Relaxed structures from a DFT study of the aqueous cleavage of the Si-O bond of Si(OCH3)2(CH2CH2CH3)-OCH3 by OH⁻; 3 further explicit waters

They can include metastable forms and fragments. Learned potentials proposed many of the starting structures.

The reactants' complex (6 C, 23 H, 7 O and 1 Si atoms, charge -1, singlet), relaxed in B3LYP-D4 in a continuum of water:
37
pbc="F F F"
C -0.889 -4.333 -0.878
C -0.169 -3.02 -0.57
C -1.141 -1.849 -0.333
Si -0.357 -0.206 -0.005
O 0.782 0.177 -1.128
C 0.603 0.155 -2.548
O 0.397 -0.095 1.452
C 1.469 -0.901 1.947
O -1.463 1.011 -0.029
C -2.672 1.076 0.734
O 1.49 3.815 0.691
O -0.572 3.556 -0.926
O 0.418 2.475 2.688
O 2.93 1.852 -0.31
H -1.514 -4.237 -1.781
H -0.174 -5.155 -1.046
H -1.55 -4.625 -0.045
H 0.476 -3.155 0.314
H 0.511 -2.771 -1.403
H -1.797 -1.726 -1.215
H -1.818 -2.08 0.509
H 1.579 0.337 -3.016
H 0.223 -0.824 -2.88
H -0.1 0.942 -2.862
H 1.889 -0.401 2.831
H 1.102 -1.897 2.237
H 2.261 -1.013 1.19
H -3.214 1.983 0.432
H -2.449 1.132 1.811
H -3.306 0.197 0.54
H 1.887 4.685 0.838
H -0.904 2.678 -0.653
H 0.218 3.716 -0.318
H 0.363 1.584 2.291
H 0.841 3.037 1.963
H 2.223 1.238 -0.591
H 2.427 2.64 0.073

The products' complex (6 C, 23 H, 7 O and 1 Si atoms, charge -1, singlet), relaxed in B3LYP-D4 in a continuum of water:
37
pbc="F F F"
C 3.345 0.098 0.188
C 2.64 -1.1 0.827
C 1.477 -1.663 -0.01
Si 0.012 -0.537 -0.285
O -1.175 -1.431 -1.048
C -1.936 -2.451 -0.414
O 0.366 0.638 -1.422
C 0.862 0.395 -2.735
O -2.592 1.752 0.705
C -3.568 1.075 -0.076
O -0.515 0.185 1.037
O -0.301 -1.073 3.353
O 0.683 2.519 1.654
O -0.773 3.118 -0.909
H 4.207 0.423 0.792
H 2.667 0.959 0.084
H 3.716 -0.154 -0.82
H 3.382 -1.9 1.003
H 2.268 -0.813 1.827
H 1.851 -1.996 -0.996
H 1.081 -2.575 0.475
H -1.286 -3.244 -0.003
H -2.547 -2.041 0.408
H -2.609 -2.903 -1.158
H 1.03 1.363 -3.227
H 1.816 -0.156 -2.704
H 0.138 -0.186 -3.331
H -3.889 0.135 0.405
H -4.446 1.73 -0.182
H -3.188 0.837 -1.086
H -1.821 1.125 0.867
H -0.37 -0.604 2.467
H 0.646 -1.236 3.465
H 0.29 1.62 1.482
H 0.375 3.023 0.881
H -1.514 2.791 -0.35
H -0.321 2.281 -1.163

An intermediate (6 C, 23 H, 7 O and 1 Si atoms, charge -1, singlet), relaxed in B3LYP-D4 in a continuum of water:
37
pbc="F F F"
C -0.08 3.958 -0.374
C 0.009 2.601 0.325
C -0.018 1.409 -0.649
Si -0.063 -0.258 0.235
O -1.858 -0.248 0.223
C -2.632 -1.202 0.916
O 0.02 -1.655 -0.744
C -0.914 -2.024 -1.746
O 1.753 -0.369 0.439
C 2.653 -0.283 -0.642
O 2.742 -2.191 2.077
O -3.448 1.833 -0.205
O -0.131 -0.389 1.931
O 1.448 -3.802 0.129
H -1.026 4.048 -0.937
H 0.745 4.09 -1.094
H -0.037 4.794 0.345
H 0.931 2.56 0.932
H -0.823 2.514 1.046
H 0.86 1.474 -1.311
H -0.9 1.499 -1.303
H -3.609 -1.322 0.415
H -2.145 -2.193 0.943
H -2.822 -0.896 1.962
H -1.219 -1.158 -2.354
H -0.431 -2.76 -2.408
H -1.82 -2.484 -1.319
H 2.938 0.764 -0.857
H 3.577 -0.838 -0.402
H 2.233 -0.717 -1.567
H 3.705 -2.107 2.038
H -2.802 1.081 -0.057
H -2.889 2.587 -0.441
H 0.746 -0.412 2.336
H 2.388 -1.467 1.475
H 0.929 -3.027 -0.201
H 1.991 -3.409 0.844
